Relaxed structures from a DFT study of Gd on Si's site in GeSi3 (P-4m2)

They can include metastable forms and reference structures, such as a clean host or a free molecule. Learned potentials proposed many of the starting structures, and made any amorphous part.

A periodic cell (GdGe12Si35, charge -1), relaxed in r2SCAN:
48
Lattice="-3.8855 -7.7711 -5.4926 3.8855 -7.7711 5.4926 -7.7711 3.8855 5.4926" pbc="T T T"
Si -5.878 -5.905 -2.838
Gd -1.894 -4.832 -2.548
Si -1.953 -11.554 -1.463
Si -1.928 -7.549 -1.497
Si -5.833 -3.964 -1.507
Si -5.819 -7.807 -1.434
Si -1.95 -2.687 -0.532
Ge -7.735 -3.975 -0.069
Ge -0.051 -11.735 -0.01
Ge -3.844 -7.836 -0.045
Ge -0.031 -7.824 -0.025
Ge -3.921 -4.029 -0.045
Si -3.81 -2.022 1.337
Si -0.044 -13.7 1.385
Si -3.91 -9.759 1.368
Si -0.016 -9.764 1.369
Si -7.779 -5.875 1.382
Si -3.894 -5.931 1.389
Si 0.009 -5.889 1.385
Si -7.69 -2.109 1.378
Si 0.027 -1.964 1.365
Si -5.842 -9.756 2.729
Si -1.96 -9.75 2.715
Si -5.841 -5.882 2.738
Si -1.944 -5.858 2.721
Si -5.753 -2.005 2.689
Si -1.911 -1.986 2.726
Si -9.701 -5.684 2.75
Si -5.811 -0.06 4.027
Si -5.836 -11.696 4.063
Si -5.85 -7.827 4.094
Si -1.947 -7.803 4.058
Si 1.936 -7.687 4.052
Si -5.844 -3.926 4.066
Si -1.946 -3.918 4.072
Ge -3.877 -7.88 5.488
Ge -0.011 -7.81 5.472
Ge -3.901 -3.932 5.464
Ge 0.003 -3.923 5.464
Ge -7.718 -0.067 5.478
Ge -3.879 -0.043 5.459
Si -3.908 -5.888 6.854
Si -0.062 -5.872 6.864
Si -3.893 -1.978 6.86
Si -1.985 -5.864 8.217
Si -5.841 -5.713 8.199
Si -5.825 -1.857 8.22
Ge -3.899 -3.918 10.938

A periodic cell (GdGe12Si35, charge +1), relaxed in r2SCAN:
48
Lattice="-3.8855 -7.7711 -5.4926 3.8855 -7.7711 5.4926 -7.7711 3.8855 5.4926" pbc="T T T"
Si -5.858 -5.822 -2.818
Gd -1.899 -5.785 -1.81
Si -5.843 -7.766 -1.479
Si -5.867 -3.892 -1.454
Si -1.93 -11.727 -1.407
Si -1.959 -8.392 -1.186
Si -1.945 -3.184 -1.106
Ge -3.949 -7.821 -0.004
Ge -7.778 -3.851 -0.008
Ge -3.951 -3.842 0.002
Si -7.721 -5.842 1.309
Si -3.914 -9.752 1.416
Si -0.03 -9.742 1.388
Si -3.854 -5.837 1.369
Si -0.036 -5.836 1.351
Si -7.827 -1.934 1.435
Si -3.874 -1.9 1.404
Si 0.016 -1.913 1.389
Si 0.057 -13.601 1.488
Si -9.666 -5.984 2.607
Si -5.857 -9.727 2.739
Si -1.958 -9.703 2.734
Si -5.826 -5.851 2.703
Si -1.939 -5.839 2.731
Si -1.916 -1.95 2.715
Si -5.835 -1.934 2.687
Si -5.809 -3.888 4.01
Si -1.935 -3.882 4.043
Si -5.821 0.008 4.021
Si -5.837 -11.664 4.078
Si -5.829 -7.78 4.066
Si -1.956 -7.775 4.072
Si 1.947 -7.718 4.085
Ge -3.88 -3.882 5.434
Ge -3.882 -0.016 5.43
Ge -7.756 -11.616 5.503
Ge -7.755 -7.814 5.502
Ge -3.893 -7.798 5.478
Ge -0.014 -7.757 5.463
Ge -7.729 -3.932 5.467
Ge -0.012 -3.887 5.462
Ge -7.712 0.045 5.487
Si -3.862 -5.822 6.817
Si -3.881 -1.947 6.839
Si -0.037 -5.821 6.863
Si -5.817 -5.69 8.092
Si -1.969 -5.811 8.21
Si -5.822 -1.948 8.177

A periodic cell (GdGe12Si35, atomic moments summing to 0.5 μB), relaxed in r2SCAN:
48
Lattice="-3.8855 -7.7711 -5.4926 3.8855 -7.7711 5.4926 -7.7711 3.8855 5.4926" pbc="T T T"
Si -5.849 -5.843 -2.824
Gd -1.939 -5.424 -1.93
Si -5.827 -7.779 -1.464
Si -5.876 -3.913 -1.455
Si -1.948 -11.754 -1.444
Si -1.932 -8.089 -1.409
Si -1.937 -2.837 -0.767
Ge 0.009 -15.512 0.014
Ge -0.026 -11.717 -0.028
Ge -3.887 -7.829 -0.04
Ge -7.785 -3.861 0.014
Ge -3.969 -3.876 0.023
Si -7.746 -5.855 1.344
Si 0.045 -13.591 1.45
Si -0.044 -9.767 1.353
Si -3.907 -9.748 1.387
Si -3.859 -5.873 1.368
Si -0.003 -5.873 1.356
Si -7.817 -1.922 1.428
Si -3.885 -1.925 1.411
Si 0.038 -1.924 1.398
Si -5.845 -9.742 2.731
Si -1.958 -9.727 2.721
Si -9.676 -5.979 2.684
Si -5.824 -5.866 2.71
Si -1.923 -5.841 2.712
Si -5.84 -1.953 2.702
Si -1.916 -1.961 2.713
Si -1.939 -7.78 4.041
Si -5.826 -3.907 4.034
Si -5.815 -0.014 4.031
Si -5.839 -11.673 4.082
Si -5.833 -7.799 4.07
Si 1.95 -7.83 4.067
Si -1.935 -3.899 4.052
Ge -3.886 -3.906 5.443
Ge -3.874 -0.023 5.447
Ge -3.864 -7.814 5.451
Ge -0.013 -7.779 5.464
Ge -7.766 -3.949 5.456
Ge -0.001 -3.909 5.464
Ge -7.689 0.014 5.512
Si -3.868 -5.858 6.817
Si -3.884 -1.969 6.845
Si -0.04 -5.842 6.871
Si -5.836 -5.846 8.086
Si -1.975 -5.832 8.217
Si -5.819 -2.001 8.197

A periodic cell (GdGe12Si35, charge -1), relaxed in r2SCAN:
48
Lattice="-3.8855 -7.7711 -5.4926 3.8855 -7.7711 5.4926 -7.7711 3.8855 5.4926" pbc="T T T"
Si -1.969 -9.683 -2.773
Si -6.181 -6.036 -2.642
Si -1.981 -11.628 -1.491
Si -5.95 -3.998 -1.393
Si -1.794 -3.904 -1.372
Si -5.909 -7.899 -1.34
Si -1.882 -7.826 -1.34
Ge -3.863 -3.923 -0.095
Ge -3.892 -7.805 -0.024
Ge -7.843 -3.882 0.028
Ge 0.063 -3.769 0.093
Ge -0.052 -15.171 0.193
Si -3.854 -5.832 1.325
Si -3.902 -9.756 1.373
Si 0.03 -9.68 1.357
Si -7.773 -5.841 1.409
Si 0.023 -5.772 1.415
Si -3.836 -1.988 1.359
Si -7.661 -1.943 1.399
Si 0.015 -1.739 1.365
Gd -0.031 -12.701 2.003
Si -1.954 -9.817 2.711
Si -5.826 -9.744 2.746
Si -1.938 -5.88 2.725
Si -5.77 -5.792 2.672
Si -1.906 -1.995 2.718
Si -5.746 -1.939 2.729
Si 1.944 -9.741 2.765
Si 1.93 -5.876 2.787
Si -9.364 -2.017 2.924
Si -1.936 -7.85 4.05
Si -5.742 -7.727 3.965
Si -5.816 -3.881 4.066
Si -1.94 -3.935 4.063
Si -5.823 0.009 4.088
Si -5.942 -11.636 4.153
Si 1.989 -7.791 4.157
Ge -7.726 -7.515 5.143
Ge -3.876 -7.781 5.475
Ge -0.012 -7.812 5.471
Ge -3.884 -3.896 5.485
Ge 0.004 -3.928 5.478
Ge -7.736 -3.835 5.532
Ge -3.925 -0.059 5.564
Si -0.163 -5.877 6.875
Si -3.93 -5.835 6.879
Si -3.917 -1.992 6.937
Si -2.038 -5.8 8.261

A periodic cell (GdGe12Si35, charge +1), relaxed in r2SCAN:
48
Lattice="-3.8855 -7.7711 -5.4926 3.8855 -7.7711 5.4926 -7.7711 3.8855 5.4926" pbc="T T T"
Si -5.789 -5.836 -2.795
Si -2.012 -5.826 -2.843
Si -1.993 -11.601 -1.378
Si -5.839 -7.741 -1.408
Si -1.974 -7.721 -1.422
Si -5.832 -3.921 -1.414
Si -1.969 -3.927 -1.429
Ge -7.771 -7.765 0.004
Ge -3.905 -7.76 0.009
Ge -0.027 -7.693 -0.003
Ge -7.743 -3.881 0.035
Ge -3.889 -3.874 -0.006
Ge -0.019 -3.945 -0.002
Ge -3.922 -11.654 0.069
Gd -0.059 -13.631 0.441
Si -3.906 -9.688 1.433
Si -7.77 -5.838 1.403
Si -3.873 -5.811 1.39
Si -3.879 -1.959 1.415
Si -0.054 -9.561 1.543
Si -0.018 -5.822 1.469
Si -0.022 -2.074 1.549
Si -7.762 -1.954 1.46
Si -5.813 -5.79 2.721
Si -5.878 -9.706 2.777
Si -2.008 -9.701 2.824
Si 1.924 -9.737 2.754
Si -9.693 -5.798 2.758
Si -1.968 -5.825 2.792
Si 1.972 -5.816 2.807
Si -5.81 -1.946 2.763
Si -1.987 -1.948 2.812
Si -5.781 -11.699 4.08
Si -1.966 -7.759 4.14
Si 1.88 -7.815 4.09
Si -5.784 -7.719 4.082
Si -5.832 -3.88 4.108
Si -1.967 -3.888 4.137
Si -5.829 -0.01 4.107
Ge -7.778 3.19 5.209
Ge -7.762 -7.134 5.275
Ge -0.023 -7.777 5.545
Ge -3.911 -3.884 5.531
Ge -3.891 -7.779 5.558
Si -3.921 -5.821 6.911
Si -0.007 -5.838 6.942
Si -3.905 -1.926 6.904
Si -1.968 -5.864 8.227

A periodic cell (GdGe12Si35, atomic moments summing to 0.5 μB), relaxed in r2SCAN:
48
Lattice="-3.8855 -7.7711 -5.4926 3.8855 -7.7711 5.4926 -7.7711 3.8855 5.4926" pbc="T T T"
Si -1.987 -5.828 -2.791
Si -5.835 -5.848 -2.74
Si -1.964 -11.585 -1.394
Si -5.871 -7.738 -1.363
Si -1.937 -7.707 -1.389
Si -5.831 -3.901 -1.416
Si -1.957 -3.904 -1.427
Ge -3.898 -11.632 0.041
Ge -7.798 -7.759 0.044
Ge -3.897 -7.738 0.01
Ge -0.015 -7.7 0.032
Ge -3.881 -3.863 -0.008
Ge -0.025 -3.89 0.034
Ge -7.734 -3.845 0.046
Gd -0.059 -13.989 0.633
Si -3.898 -9.674 1.423
Si -0.045 -9.609 1.44
Si -7.768 -5.806 1.416
Si -3.878 -5.791 1.401
Si -3.871 -1.939 1.416
Si -0.022 -5.811 1.454
Si -7.767 -1.917 1.469
Si -0.006 -1.94 1.528
Si 1.895 -9.727 2.73
Si -5.812 -5.775 2.743
Si -5.86 -9.655 2.766
Si -1.974 -9.694 2.786
Si -9.69 -5.769 2.776
Si -1.962 -5.807 2.791
Si 1.937 -5.784 2.788
Si -5.807 -1.915 2.762
Si -1.972 -1.915 2.808
Si -5.751 -11.637 4.059
Si -1.967 -7.755 4.122
Si 1.849 -7.782 4.051
Si -5.829 -7.697 4.095
Si -1.956 -3.864 4.129
Si -5.843 -3.85 4.109
Si -5.839 0.021 4.113
Ge -7.781 2.898 4.866
Ge -7.786 -7.466 5.44
Ge -3.903 -7.759 5.536
Ge -0.027 -7.76 5.538
Ge -3.908 -3.867 5.519
Si -3.919 -5.806 6.91
Si -0.006 -5.818 6.927
Si -3.917 -1.927 6.921
Si -1.958 -5.824 8.229

A periodic cell (GdGe12Si35, charge +1), relaxed in r2SCAN:
48
Lattice="-3.8855 -7.7711 -5.4926 3.8855 -7.7711 5.4926 -7.7711 3.8855 5.4926" pbc="T T T"
Si -1.975 -9.672 -2.792
Si -2.069 -5.793 -2.774
Si -6.449 -5.969 -2.228
Si -1.97 -11.658 -1.493
Si -1.95 -7.744 -1.445
Si -1.92 -3.898 -1.414
Si -5.829 -7.967 -1.296
Si -5.88 -3.901 -1.296
Ge -0.04 -15.41 0.031
Ge -3.853 -11.679 0.01
Ge -3.842 -7.799 0.016
Ge -3.849 -3.888 -0.002
Ge -0.002 -3.85 0.012
Ge -7.854 -3.848 0.064
Gd -0.727 -12.959 1.403
Si -3.884 -9.747 1.397
Si 0.003 -9.686 1.39
Si -7.774 -5.838 1.392
Si -3.844 -5.832 1.365
Si 0.003 -5.806 1.395
Si -3.916 -1.978 1.426
Si -0.02 -1.876 1.35
Si -7.849 -1.924 1.463
Si -5.832 -9.771 2.723
Si -1.952 -9.796 2.736
Si -1.927 -5.895 2.746
Si 1.929 -5.889 2.745
Si -5.783 -5.805 2.675
Si -1.937 -2.018 2.726
Si -5.866 -1.96 2.758
Si -5.653 -7.781 3.948
Si -5.879 -11.671 4.111
Si -1.914 -7.841 4.092
Si 1.95 -7.827 4.074
Si -1.921 -3.954 4.079
Si -5.814 -3.906 4.078
Si -5.843 -0.026 4.088
Ge -7.649 -7.278 5.02
Ge -3.851 -7.796 5.51
Ge 0.028 -7.836 5.498
Ge -3.872 -3.896 5.482
Ge -7.782 -3.839 5.454
Ge -3.928 -0.049 5.535
Si -0.085 -5.884 6.888
Si -3.909 -5.836 6.86
Si -3.909 -1.991 6.919
Si -5.825 -5.855 8.215
Si -2.003 -5.839 8.259

A periodic cell (GdGe12Si35, charge +1), relaxed in r2SCAN:
48
Lattice="-3.8855 -7.7711 -5.4926 3.8855 -7.7711 5.4926 -7.7711 3.8855 5.4926" pbc="T T T"
Si -6.082 -6.087 -2.726
Si -1.977 -11.677 -1.493
Si -1.87 -7.843 -1.357
Si -5.922 -3.966 -1.369
Si -1.797 -3.91 -1.37
Si -5.885 -7.909 -1.334
Ge -3.866 -7.804 -0.035
Ge -7.822 -3.919 0.027
Ge -3.85 -3.91 -0.036
Ge -0.018 -15.21 0.176
Si -3.866 -9.761 1.345
Si -3.835 -5.855 1.342
Si 0.065 -9.681 1.379
Si -7.742 -5.861 1.411
Si 0.028 -5.819 1.41
Si -7.632 -1.955 1.385
Si -3.822 -1.968 1.382
Si 0.032 -1.777 1.42
Gd -0.035 -12.38 2.263
Si -1.94 -9.791 2.709
Si -5.788 -9.74 2.699
Si -1.92 -5.89 2.721
Si -9.682 -5.828 2.734
Si -5.759 -5.788 2.672
Si -1.9 -2.01 2.737
Si -5.738 -1.943 2.737
Si -9.429 -2.083 2.801
Si -5.709 -7.748 3.95
Si -5.895 -11.592 4.149
Si -1.924 -7.839 4.058
Si -1.909 -3.956 4.064
Si -5.767 -3.889 4.058
Si -5.804 0.008 4.083
Si 1.972 -7.743 4.17
Ge -7.704 -7.751 5.155
Ge -3.858 -7.794 5.476
Ge -0.016 -7.807 5.484
Ge -7.703 -3.86 5.469
Ge -3.845 -3.909 5.475
Ge 0.024 -3.937 5.472
Ge -3.914 -0.055 5.553
Ge -7.69 0.077 5.554
Si -0.144 -5.859 6.891
Si -3.888 -5.842 6.876
Si -3.884 -1.995 6.905
Si -5.818 -1.997 8.232
Si -5.769 -5.845 8.269
Si -2.025 -5.793 8.284

A periodic cell (GdGe12Si35, atomic moments summing to 0.5 μB), relaxed in r2SCAN:
48
Lattice="-3.8855 -7.7711 -5.4926 3.8855 -7.7711 5.4926 -7.7711 3.8855 5.4926" pbc="T T T"
Gd -3.182 -6.17 -3.863
Si -1.969 -9.677 -2.736
Si -5.806 -5.81 -2.742
Si -1.981 -11.623 -1.384
Si -5.901 -7.724 -1.387
Si -5.906 -3.884 -1.397
Si -1.959 -7.801 -1.313
Si -2.005 -3.735 -1.333
Ge -0.051 -11.72 0.009
Ge -3.954 -7.737 0.026
Ge -7.852 -3.862 0.019
Ge -3.967 -3.84 0.03
Ge -0.038 -3.84 0.039
Ge -0.017 -7.798 0.077
Si -0.081 -9.794 1.379
Si -3.936 -9.696 1.41
Si -7.809 -5.803 1.409
Si -3.914 -5.786 1.405
Si -0.056 -5.812 1.406
Si -7.74 -1.887 1.388
Si -3.893 -1.901 1.42
Si -0.034 -1.873 1.421
Si -5.888 -9.668 2.746
Si 1.858 -9.715 2.665
Si -5.854 -5.782 2.734
Si 1.872 -5.78 2.745
Si -1.999 -9.712 2.763
Si -1.985 -5.8 2.767
Si -5.833 -1.899 2.765
Si -1.971 -1.9 2.775
Si -8.848 -1.847 3.453
Si -5.894 -11.643 4.047
Si 1.781 -7.788 3.975
Si -1.995 -7.76 4.086
Si -5.91 -7.712 4.067
Si -5.884 -3.857 4.091
Si -1.98 -3.853 4.099
Si -5.873 0.054 4.095
Ge 3.709 -7.94 5.252
Ge -3.955 -7.723 5.47
Ge -0.06 -7.749 5.496
Ge -3.934 -3.855 5.494
Ge -0.04 -3.868 5.508
Ge -3.942 0.011 5.519
Si -3.926 -5.802 6.886
Si 0.021 -5.814 6.897
Si -3.955 -1.926 6.907
Si -1.95 -5.811 8.204

A periodic cell (GdGe12Si35, atomic moments summing to 0.5 μB), relaxed in r2SCAN:
48
Lattice="-3.8855 -7.7711 -5.4926 3.8855 -7.7711 5.4926 -7.7711 3.8855 5.4926" pbc="T T T"
Gd -3.67 -6.611 -4.226
Si -5.902 -5.785 -2.715
Si -1.938 -11.614 -1.391
Si -5.869 -7.711 -1.371
Si -5.861 -3.862 -1.387
Si -1.897 -7.71 -1.349
Si -1.921 -3.779 -1.306
Ge -0.013 -11.82 0.016
Ge -3.884 -11.636 0.015
Ge -7.793 -7.766 0.044
Ge -3.891 -7.73 0.006
Ge -3.908 -3.853 0.025
Ge 0.015 -7.854 0.065
Ge 0.016 -3.925 0.08
Ge -7.765 -3.84 0.076
Si -0.045 -9.861 1.37
Si -3.889 -9.685 1.399
Si -0.018 -5.896 1.427
Si -7.762 -5.81 1.425
Si -3.88 -5.795 1.412
Si -3.866 -1.926 1.429
Si 0.022 -1.98 1.476
Si -7.732 -1.884 1.469
Si 1.869 -9.73 2.703
Si -5.839 -9.641 2.738
Si -1.956 -9.709 2.752
Si -9.682 -5.761 2.788
Si -5.81 -5.792 2.759
Si -1.951 -5.816 2.776
Si 1.92 -5.778 2.757
Si -5.789 -1.91 2.785
Si -1.949 -1.897 2.791
Si -9.503 -1.814 2.965
Si -5.753 -11.597 4.046
Si 1.804 -7.76 4.008
Si -1.963 -7.767 4.099
Si -5.855 -7.723 4.097
Si -5.84 -3.866 4.107
Si -1.939 -3.861 4.107
Si -5.837 0.035 4.115
Ge -7.813 2.998 4.815
Ge -3.907 -7.754 5.507
Ge -0.038 -7.763 5.528
Ge -3.894 -3.864 5.501
Si -3.928 -5.807 6.892
Si -0.028 -5.813 6.905
Si -3.911 -1.937 6.916
Si -1.977 -5.809 8.228

A periodic cell (GdGe12Si35, charge -1), relaxed in r2SCAN:
48
Lattice="-3.8855 -7.7711 -5.4926 3.8855 -7.7711 5.4926 -7.7711 3.8855 5.4926" pbc="T T T"
Gd -3.847 -6.699 -4.332
Si -5.901 -5.701 -2.71
Si -1.897 -11.571 -1.405
Si -5.838 -7.66 -1.384
Si -1.862 -7.667 -1.377
Si -5.837 -3.802 -1.367
Si -1.89 -3.814 -1.353
Ge 0.008 -11.828 0.031
Ge -3.844 -11.592 0.005
Ge -7.764 -7.723 0.037
Ge -3.848 -7.689 -0.011
Ge -3.856 -3.821 0.013
Ge 0.038 -7.849 0.062
Ge 0.027 -3.944 0.072
Ge -7.742 -3.785 0.08
Si 0.007 -9.846 1.377
Si -3.853 -9.636 1.392
Si 0.014 -5.896 1.435
Si -7.738 -5.766 1.422
Si -3.854 -5.759 1.409
Si -3.831 -1.884 1.418
Si 0.035 -1.979 1.46
Si -7.711 -1.847 1.483
Si -1.917 -9.662 2.748
Si 1.925 -9.687 2.743
Si -5.797 -9.583 2.743
Si -1.925 -5.777 2.78
Si -9.669 -5.736 2.779
Si -5.785 -5.741 2.764
Si 1.948 -5.747 2.764
Si -5.757 -1.854 2.773
Si -1.911 -1.863 2.787
Si -9.605 -1.829 2.824
Si -5.745 -11.51 4.073
Si -5.84 -7.671 4.102
Si -1.936 -7.723 4.106
Si 1.883 -7.704 4.058
Si -5.813 -3.81 4.106
Si -1.911 -3.819 4.11
Si -5.815 0.087 4.108
Ge -7.75 2.795 4.659
Ge -3.881 -7.72 5.51
Ge 0.001 -7.705 5.528
Ge -3.865 -3.83 5.499
Si -3.892 -5.766 6.896
Si -0.031 -5.758 6.913
Si -3.874 -1.895 6.918
Si -1.96 -5.73 8.25

A periodic cell (GdGe12Si35, charge -1), relaxed in r2SCAN:
48
Lattice="-3.8855 -7.7711 -5.4926 3.8855 -7.7711 5.4926 -7.7711 3.8855 5.4926" pbc="T T T"
Gd -4.009 -6.729 -4.422
Si -5.93 -5.723 -2.686
Si -1.93 -11.619 -1.449
Si -5.865 -7.699 -1.399
Si -1.902 -7.728 -1.417
Si -1.937 -3.885 -1.412
Si -5.865 -3.825 -1.368
Ge -0.021 -11.85 -0.022
Ge -3.86 -11.631 -0.019
Ge -0.001 -7.894 0.022
Ge -3.873 -7.732 -0.033
Ge -0.015 -3.997 0.019
Ge -3.874 -3.86 -0.01
Ge -7.77 -3.82 0.059
Si -0.023 -9.885 1.341
Si -3.877 -9.677 1.369
Si -0.016 -5.941 1.396
Si -7.77 -5.808 1.389
Si -3.876 -5.798 1.384
Si -0.005 -2.024 1.418
Si -3.863 -1.929 1.397
Si -7.76 -1.892 1.458
Si -1.94 -9.703 2.724
Si 1.9 -9.742 2.703
Si -5.823 -9.634 2.715
Si -9.708 -5.791 2.738
Si -5.814 -5.79 2.73
Si 1.918 -5.801 2.728
Si -9.7 -1.909 2.744
Si -5.8 -1.906 2.745
Si -1.945 -5.815 2.754
Si -1.941 -1.899 2.763
Si -5.759 -11.562 4.042
Si 1.858 -7.765 4.017
Si -1.952 -7.761 4.079
Si -5.861 -7.718 4.067
Si -5.841 -3.861 4.078
Si -1.93 -3.858 4.086
Si -5.844 0.037 4.074
Ge -7.759 2.737 4.613
Ge -3.903 -7.767 5.478
Ge -0.013 -7.75 5.507
Ge -3.889 -3.873 5.467
Ge -3.914 0.001 5.504
Si -3.913 -5.812 6.862
Si -0.033 -5.797 6.892
Si -3.901 -1.943 6.89
Si -1.975 -5.781 8.213

A periodic cell (GdGe12Si35, charge -1, atomic moments summing to 0.9 μB), relaxed in r2SCAN:
48
Lattice="-3.8855 -7.7711 -5.4926 3.8855 -7.7711 5.4926 -7.7711 3.8855 5.4926" pbc="T T T"
Gd -3.473 -6.589 -4.399
Si -5.756 -5.808 -2.805
Si -1.921 -11.569 -1.398
Si -5.845 -7.685 -1.398
Si -1.889 -7.672 -1.369
Si -5.829 -3.885 -1.432
Si -1.911 -3.744 -1.298
Ge -0.018 -11.757 0.032
Ge -3.87 -11.618 0.009
Ge -7.762 -7.736 0.034
Ge -3.874 -7.71 -0.012
Ge -7.743 -3.821 0.047
Ge -3.901 -3.833 0.03
Ge 0.023 -7.787 0.062
Ge 0.031 -3.83 0.096
Si -0.026 -9.796 1.366
Si -3.872 -9.655 1.386
Si -7.752 -5.785 1.417
Si -3.868 -5.78 1.411
Si -0.004 -5.829 1.43
Si -3.852 -1.903 1.434
Si -7.723 -1.858 1.457
Si 0.008 -1.892 1.53
Si -1.94 -9.693 2.748
Si 1.886 -9.704 2.707
Si -5.812 -9.597 2.717
Si -5.798 -5.754 2.755
Si -1.938 -5.791 2.78
Si -9.67 -5.727 2.784
Si 1.94 -5.74 2.762
Si -5.778 -1.875 2.785
Si -1.947 -1.894 2.815
Si -9.489 -1.772 2.968
Si -5.73 -11.557 4
Si 1.845 -7.731 4.01
Si -5.858 -7.686 4.091
Si -1.932 -7.75 4.095
Si -5.823 -3.829 4.112
Si -1.948 -3.846 4.119
Si -5.823 0.077 4.116
Ge -7.769 2.996 4.802
Ge -3.892 -7.728 5.488
Ge -0.002 -7.731 5.532
Ge -3.886 -3.856 5.528
Si -3.912 -5.803 6.908
Si 0.032 -5.785 6.917
Si -3.898 -1.903 6.913
Si -1.937 -5.779 8.213

A periodic cell (GdGe12Si35, atomic moments summing to 0.5 μB), relaxed in r2SCAN:
48
Lattice="-3.8855 -7.7711 -5.4926 3.8855 -7.7711 5.4926 -7.7711 3.8855 5.4926" pbc="T T T"
Gd -3.686 -6.599 -4.204
Si -5.907 -5.739 -2.711
Si -1.906 -11.588 -1.396
Si -5.842 -7.68 -1.38
Si -1.867 -7.68 -1.365
Si -5.838 -3.821 -1.384
Si -1.897 -3.756 -1.323
Ge 0.013 -11.806 0.017
Ge -3.857 -11.602 0.003
Ge -7.766 -7.733 0.035
Ge -3.859 -7.696 -0.007
Ge -3.878 -3.821 0.017
Ge 0.038 -7.827 0.057
Ge 0.042 -3.903 0.065
Ge -7.739 -3.808 0.077
Si -0.028 -9.836 1.36
Si -3.867 -9.65 1.387
Si 0.006 -5.868 1.417
Si -7.734 -5.781 1.421
Si -3.855 -5.764 1.401
Si -3.84 -1.894 1.418
Si 0.05 -1.96 1.462
Si -7.701 -1.848 1.459
Si -1.936 -9.673 2.745
Si 1.885 -9.7 2.693
Si -5.814 -9.608 2.728
Si 1.944 -5.748 2.748
Si -5.782 -5.763 2.753
Si -1.927 -5.783 2.766
Si -9.658 -5.735 2.779
Si -5.76 -1.881 2.775
Si -1.922 -1.867 2.778
Si -9.48 -1.785 2.938
Si -5.725 -11.561 4.044
Si 1.829 -7.731 4.001
Si -5.835 -7.694 4.091
Si -1.938 -7.731 4.092
Si -5.818 -3.837 4.099
Si -1.915 -3.83 4.1
Si -5.809 0.063 4.106
Ge -7.783 3.034 4.802
Ge -3.882 -7.718 5.496
Ge -0.014 -7.728 5.524
Ge -3.871 -3.833 5.492
Si -3.91 -5.774 6.886
Si -0.019 -5.773 6.898
Si -3.886 -1.906 6.907
Si -1.964 -5.774 8.23

A periodic cell (GdGe24Si71, charge -1), relaxed in r2SCAN:
96
Lattice="7.7711 0 -10.9852 3.8855 11.6566 -5.4926 7.7711 3.8855 10.9852" pbc="T T T"
Si 9.712 7.767 -12.402
Si 9.665 11.695 -12.389
Si 13.621 11.687 -12.395
Ge 7.779 7.697 -10.996
Ge 11.643 7.768 -10.982
Ge 11.644 11.671 -11.014
Ge 7.757 3.71 -10.929
Gd 7.8 1.046 -9.826
Si 7.759 5.728 -9.613
Si 11.633 5.819 -9.584
Si 7.776 9.637 -9.6
Si 11.655 9.726 -9.599
Si 15.511 13.569 -9.609
Si 9.687 5.819 -8.251
Si 9.712 9.712 -8.256
Si 9.834 2.003 -8.188
Si 5.848 9.713 -8.246
Si 13.594 9.71 -8.246
Si 5.804 3.893 -6.883
Si 9.734 3.91 -6.868
Si 5.823 7.76 -6.904
Si 9.7 7.769 -6.917
Si 13.589 7.77 -6.897
Si 5.894 11.696 -6.935
Si 9.709 11.656 -6.907
Si 13.596 11.652 -6.902
Ge 3.877 3.835 -5.482
Ge 7.764 3.882 -5.5
Ge 11.656 3.892 -5.468
Ge 3.881 7.652 -5.483
Ge 7.764 7.761 -5.502
Ge 11.637 7.763 -5.506
Ge 15.537 11.641 -5.493
Ge 7.789 11.675 -5.466
Ge 11.651 11.654 -5.502
Si 3.873 1.896 -4.094
Si 7.759 1.941 -4.093
Si 3.878 5.739 -4.063
Si 7.762 5.821 -4.091
Si 11.658 5.836 -4.083
Si 3.883 9.598 -4.063
Si 7.767 9.706 -4.098
Si 11.641 9.709 -4.106
Si 15.534 9.708 -4.077
Si 11.695 13.59 -4.087
Si 15.55 13.592 -4.098
Si 5.814 1.94 -2.755
Si 9.7 1.938 -2.754
Si 13.574 9.718 -2.755
Si 1.946 5.82 -2.742
Si 5.825 5.815 -2.736
Si 9.708 5.831 -2.748
Si 13.585 5.89 -2.744
Si 5.835 9.724 -2.74
Si 9.707 9.713 -2.749
Si 9.769 13.603 -2.743
Si 13.624 13.593 -2.741
Si 17.474 13.617 -2.735
Si 1.894 3.904 -1.385
Si 5.817 3.875 -1.395
Si 9.703 3.884 -1.407
Si 13.513 3.937 -1.442
Si 5.814 7.77 -1.401
Si 9.708 7.771 -1.401
Si 13.626 7.805 -1.384
Si 13.599 11.648 -1.403
Si 9.714 11.656 -1.403
Ge 3.865 3.879 -0.005
Ge 7.762 3.873 0.002
Ge 11.624 3.907 0.029
Ge 7.761 7.764 0
Ge 11.656 7.768 -0.005
Ge 7.767 11.62 -0.001
Ge 11.654 11.66 0.006
Ge 15.524 15.479 0.019
Si 3.949 1.959 1.436
Si 7.726 5.819 1.402
Si 11.583 5.847 1.436
Si 7.776 9.696 1.415
Si 11.65 9.707 1.404
Si 11.647 13.604 1.417
Si 5.796 5.825 2.747
Si 13.602 9.701 2.737
Si 9.671 13.613 2.732
Si 9.648 5.829 2.752
Si 13.492 5.875 2.766
Si 9.712 9.706 2.758
Si 5.823 3.887 4.098
Si 9.708 3.882 4.09
Si 9.702 7.765 4.102
Si 9.705 11.659 4.087
Ge 11.641 14.426 4.671
Ge 7.767 3.879 5.494
Ge 7.759 7.769 5.501
Si 7.76 5.823 6.9
Si 9.711 5.872 8.232
